Relaxed structures from a DFT study of AlHF2 adsorbed on Al/Ni-terminated NiAl(110)

They can include metastable forms and reference structures, such as a clean host or a free molecule. Learned potentials proposed many of the starting structures, and made any amorphous part.

A slab (Al33F2HNi32), relaxed in rev-vdW-DF2 with the first 32 atoms held:
68
Lattice="9.9787 0 0 -3.3262 9.408 0 0 0 22.5" pbc="T T F"
Ni 0 0 6
Al 2.495 0 6
Ni 4.989 0 6
Al 7.484 0 6
Al -0.832 2.352 6
Ni 1.663 2.352 6
Al 4.158 2.352 6
Ni 6.652 2.352 6
Ni -1.663 4.704 6
Al 0.832 4.704 6
Ni 3.326 4.704 6
Al 5.821 4.704 6
Al -2.495 7.056 6
Ni 0 7.056 6
Al 2.495 7.056 6
Ni 4.989 7.056 6
Al 0.832 1.176 8.037
Ni 3.326 1.176 8.037
Al 5.821 1.176 8.037
Ni 8.316 1.176 8.037
Ni 0 3.528 8.037
Al 2.495 3.528 8.037
Ni 4.989 3.528 8.037
Al 7.484 3.528 8.037
Al -0.832 5.88 8.037
Ni 1.663 5.88 8.037
Al 4.158 5.88 8.037
Ni 6.653 5.88 8.037
Ni -1.663 8.232 8.037
Al 0.832 8.232 8.037
Ni 3.326 8.232 8.037
Al 5.821 8.232 8.037
Ni 4.99 0.013 10.023
Ni 6.652 2.346 10.033
Al 0.838 4.707 10.028
Ni 3.325 4.701 10.033
Al 5.816 4.691 10.048
Ni 8.309 4.706 10.025
Ni 4.999 7.047 10.029
Al 2.503 7.051 10.047
Al 4.167 9.4 10.028
Ni 0.037 0.011 10.116
Ni 1.666 2.328 10.071
Al 4.16 2.356 10.06
Al 9.142 2.354 10.055
Al -2.489 7.067 10.075
Ni -0.017 7.069 10.077
Al -0.837 9.393 10.067
Ni 0.005 3.577 11.942
Ni 3.339 1.127 11.996
Ni 8.273 1.155 11.95
Ni 5.002 3.527 11.989
Ni 6.634 5.836 11.954
Ni 1.673 5.858 11.966
Ni 3.365 8.233 11.961
Al -0.824 5.853 12.143
Ni -1.619 8.205 12.13
Al 0.928 8.212 12.099
Al 5.816 8.215 12.132
Al 5.813 1.171 12.177
Al 2.515 3.516 12.155
Al 7.495 3.515 12.171
Al 4.161 5.874 12.17
Al 0.733 1.277 12.272
H -1.795 7.956 13.654
Al 2.497 0.121 14.02
F 1.006 1.125 14.171
F -0.134 9.275 15.505

A slab (Al33F2HNi32), relaxed in rev-vdW-DF2 with the first 32 atoms held:
68
Lattice="9.9787 0 0 -3.3262 9.408 0 0 0 22.5" pbc="T T F"
Ni 0 0 6
Al 2.495 0 6
Ni 4.989 0 6
Al 7.484 0 6
Al -0.832 2.352 6
Ni 1.663 2.352 6
Al 4.158 2.352 6
Ni 6.652 2.352 6
Ni -1.663 4.704 6
Al 0.832 4.704 6
Ni 3.326 4.704 6
Al 5.821 4.704 6
Al -2.495 7.056 6
Ni 0 7.056 6
Al 2.495 7.056 6
Ni 4.989 7.056 6
Al 0.832 1.176 8.037
Ni 3.326 1.176 8.037
Al 5.821 1.176 8.037
Ni 8.316 1.176 8.037
Ni 0 3.528 8.037
Al 2.495 3.528 8.037
Ni 4.989 3.528 8.037
Al 7.484 3.528 8.037
Al -0.832 5.88 8.037
Ni 1.663 5.88 8.037
Al 4.158 5.88 8.037
Ni 6.653 5.88 8.037
Ni -1.663 8.232 8.037
Al 0.832 8.232 8.037
Ni 3.326 8.232 8.037
Al 5.821 8.232 8.037
Ni 0.001 0.013 10.023
Ni 1.663 2.346 10.033
Al 0.827 4.691 10.048
Ni 3.32 4.706 10.025
Al 5.827 4.707 10.028
Ni 8.314 4.702 10.033
Ni 0.009 7.047 10.029
Al -2.486 7.051 10.047
Al -0.822 9.401 10.028
Ni 5.027 0.011 10.116
Ni 6.655 2.328 10.071
Al -0.829 2.357 10.06
Al 4.153 2.354 10.055
Al 2.501 7.067 10.075
Ni 4.972 7.069 10.077
Al 4.153 9.393 10.068
Ni 4.995 3.577 11.943
Ni 8.329 1.128 11.996
Ni 3.284 1.155 11.95
Ni 0.013 3.527 11.989
Ni 1.644 5.836 11.954
Ni 6.662 5.858 11.966
Ni -1.625 8.234 11.96
Al 4.165 5.853 12.142
Al 0.825 8.216 12.132
Ni 3.37 8.205 12.13
Al 5.917 8.212 12.099
Al 0.824 1.171 12.178
Al 2.505 3.515 12.171
Al 7.504 3.516 12.154
Al -0.829 5.874 12.17
Al 5.721 1.277 12.273
H 3.198 7.957 13.655
Al 7.486 0.121 14.019
F 5.995 1.123 14.172
F 4.856 9.276 15.504

A slab (Al33F2HNi32), relaxed in rev-vdW-DF2 with the first 32 atoms held:
68
Lattice="9.9787 0 0 -3.3262 9.408 0 0 0 22.5" pbc="T T F"
Ni 0 0 6
Al 2.495 0 6
Ni 4.989 0 6
Al 7.484 0 6
Al -0.832 2.352 6
Ni 1.663 2.352 6
Al 4.158 2.352 6
Ni 6.652 2.352 6
Ni -1.663 4.704 6
Al 0.832 4.704 6
Ni 3.326 4.704 6
Al 5.821 4.704 6
Al -2.495 7.056 6
Ni 0 7.056 6
Al 2.495 7.056 6
Ni 4.989 7.056 6
Al 0.832 1.176 8.037
Ni 3.326 1.176 8.037
Al 5.821 1.176 8.037
Ni 8.316 1.176 8.037
Ni 0 3.528 8.037
Al 2.495 3.528 8.037
Ni 4.989 3.528 8.037
Al 7.484 3.528 8.037
Al -0.832 5.88 8.037
Ni 1.663 5.88 8.037
Al 4.158 5.88 8.037
Ni 6.653 5.88 8.037
Ni -1.663 8.232 8.037
Al 0.832 8.232 8.037
Ni 3.326 8.232 8.037
Al 5.821 8.232 8.037
Al 2.499 0.002 10.042
Ni 4.987 0.001 10.024
Al 4.158 2.347 10.042
Al 9.139 2.34 10.047
Ni 1.653 2.359 10.031
Al 0.84 4.716 10.047
Ni 3.334 4.704 10.024
Al 5.826 4.698 10.05
Al -2.487 7.053 10.05
Al 2.504 7.062 10.044
Ni 4.993 7.053 10.02
Ni -3.324 9.4 10.024
Al 4.155 9.397 10.044
Ni 6.665 2.356 10.06
Ni -1.65 4.694 10.117
Ni 0.001 7.043 10.06
Ni 6.657 5.877 11.939
Ni 8.311 1.13 11.952
Ni 3.33 1.174 11.964
Ni 0.048 3.494 11.956
Ni 4.976 3.511 11.958
Ni 1.705 5.9 11.952
Ni 3.34 8.222 11.976
Ni -1.651 8.25 11.958
Al 0.835 1.174 12.157
Al 5.816 1.156 12.155
Al 2.498 3.526 12.157
Al 4.18 5.871 12.163
Al 0.849 8.243 12.155
Al 5.836 8.215 12.163
Al 7.45 3.498 12.301
Al -0.815 5.922 12.3
F 7.763 3.479 14.18
Al -0.425 3.83 14.249
F -0.69 5.635 14.179
H 0.213 3.38 15.62
